Relaxed point defects in CoFe3Sc2 (R-3m)

Each is one defect in a periodic cell, named by the atoms that it adds and removes. Nearby atoms may have rearranged, and its site needn't be the most stable one. Unless it was free, the lattice is the bulk crystal's, which may come from another functional.

One Sc vacancy (Co8Fe24Sc15, net moment 56.9 μB), relaxed in r2SCAN:
47
Lattice="-4.996 2.8845 8.0379 -4.996 -2.8845 -8.0379 0 -5.7689 8.0379" pbc="T T T"
Co -4.996 -2.884 -8.033
Fe -1.243 -0.717 -2.001
Sc -4.996 -2.884 -0.66
Co -7.489 -4.324 -0.006
Co -2.503 -4.324 -0.006
Co -4.996 -0.006 -0.006
Sc -4.996 -5.752 0.512
Sc -7.479 -1.451 0.512
Sc -2.513 -1.451 0.512
Fe -7.492 -5.769 2.009
Fe -2.5 -5.769 2.009
Fe -8.742 -3.604 2.009
Fe -6.239 -3.602 2.012
Fe -3.753 -3.602 2.012
Fe -1.25 -3.604 2.009
Fe -4.996 -1.449 2.012
Fe -6.246 0.719 2.009
Fe -3.746 0.719 2.009
Sc -4.996 -5.96 3.584
Sc -7.659 -1.347 3.584
Sc -2.333 -1.347 3.584
Co -4.996 -2.884 4.013
Sc -7.479 -4.318 4.503
Sc -2.513 -4.318 4.503
Sc -4.996 -0.018 4.503
Fe -6.275 -6.469 6.04
Fe -3.717 -6.469 6.04
Fe -4.996 -4.33 6.017
Fe 0 -4.334 6.037
Fe -8.74 -2.2 6.04
Fe -6.248 -2.162 6.017
Fe -3.744 -2.162 6.017
Fe -1.252 -2.2 6.04
Fe -7.461 0.016 6.04
Fe -2.531 0.016 6.04
Fe -3.753 2.167 6.037
Sc -7.494 -4.327 7.536
Sc -2.498 -4.327 7.536
Sc -4.996 0 7.536
Sc -4.996 -2.884 8.536
Fe -8.738 -5.045 10.022
Fe -1.254 -5.045 10.022
Fe -4.996 1.437 10.022
Sc -4.996 -2.884 11.554
Co -7.459 -4.307 12.066
Co -2.533 -4.307 12.066
Co -4.996 -0.04 12.066

One Fe vacancy (Co8Fe23Sc16, net moment 52.6 μB), relaxed in r2SCAN:
47
Lattice="-4.996 2.8845 8.0379 -4.996 -2.8845 -8.0379 0 -5.7689 8.0379" pbc="T T T"
Fe -3.753 -2.166 -6.034
Co -4.988 -5.756 -4.011
Sc -5.018 -2.888 -3.537
Fe -6.239 -5.039 -2.004
Fe -3.738 -5.039 -1.97
Fe -6.239 -0.729 -2.015
Sc -5.018 -2.88 -0.482
Co -7.494 -4.326 0.004
Co -2.498 -4.336 0.018
Co -4.988 -0.013 -0.008
Sc -5.006 -5.769 0.501
Sc -2.498 -1.461 0.514
Sc -7.494 -1.439 0.5
Fe -2.498 -5.769 2.009
Fe -8.737 -3.598 2.014
Fe -6.251 -3.598 2.014
Fe -3.753 -3.602 2.015
Fe -4.996 -1.442 2.009
Fe 0 -1.442 2.009
Fe -6.239 0.718 2.004
Fe -3.741 0.713 2.005
Fe -1.255 0.713 2.005
Sc -5.006 -5.769 3.518
Sc -7.494 -1.424 3.504
Sc -2.498 -1.445 3.519
Co -5.004 -2.871 4.027
Co -2.498 1.441 4.015
Sc -7.494 -4.305 4.518
Sc -2.498 -4.334 4.525
Sc -4.974 -0.004 4.501
Fe -3.738 -6.499 5.989
Fe -4.996 -4.327 6.028
Fe 0 -4.327 6.028
Fe -3.753 -2.155 6.034
Fe -2.498 0 6.028
Fe -3.753 2.155 6.023
Fe -6.254 -2.154 6.068
Sc -7.494 -4.32 7.532
Sc -2.498 -4.348 7.539
Sc -4.974 0.004 7.556
Co -5.004 2.871 8.03
Sc -4.986 -2.884 8.538
Fe -2.498 -2.884 10.047
Fe -6.239 -0.718 10.053
Sc -4.986 -2.885 11.556
Co -7.494 -4.318 12.039
Fe -6.254 -3.614 14.026

One Co vacancy (Co7Fe24Sc16, net moment 53.5 μB), relaxed in r2SCAN:
47
Lattice="-4.996 2.8845 8.0379 -4.996 -2.8845 -8.0379 0 -5.7689 8.0379" pbc="T T T"
Fe -4.996 -4.316 -6.022
Fe -6.236 -2.169 -6.022
Fe -3.756 -2.169 -6.022
Co -2.498 -1.442 -4.019
Sc -4.996 -2.884 -3.528
Sc -4.996 -2.884 -0.509
Co -2.498 -4.327 0
Co -4.996 0 0
Sc -4.996 -5.734 0.495
Sc -7.464 -1.46 0.495
Sc -2.528 -1.46 0.495
Fe -7.487 -5.771 2.006
Fe -2.505 -5.771 2.006
Fe -8.741 -3.598 2.006
Fe -6.244 -3.605 2.005
Fe -3.748 -3.605 2.005
Fe -1.251 -3.598 2.006
Fe -4.996 -1.444 2.005
Fe -6.25 0.716 2.006
Fe -3.742 0.716 2.006
Sc -4.996 -5.767 3.514
Sc -7.492 -1.443 3.514
Sc -2.5 -1.443 3.514
Co -4.996 -2.884 4.019
Co 0 -2.884 4.019
Co -2.498 1.442 4.019
Sc -7.492 -4.326 4.524
Sc -2.5 -4.326 4.524
Sc -4.996 -0.002 4.524
Fe -6.25 -6.485 6.032
Fe -3.742 -6.485 6.032
Fe -4.996 -4.325 6.033
Fe -8.741 -2.171 6.032
Fe -6.244 -2.164 6.033
Fe -3.748 -2.164 6.033
Fe -1.251 -2.171 6.032
Fe -7.487 0.002 6.032
Fe -2.505 0.002 6.032
Sc -7.464 -4.309 7.543
Sc -2.528 -4.309 7.543
Sc -4.996 -0.035 7.543
Co -2.498 -1.442 8.038
Sc -4.996 -2.884 8.547
Sc -4.996 -2.884 11.566
Fe -6.236 -3.6 14.06
Fe -3.756 -3.6 14.06
Fe -4.996 -1.453 14.06
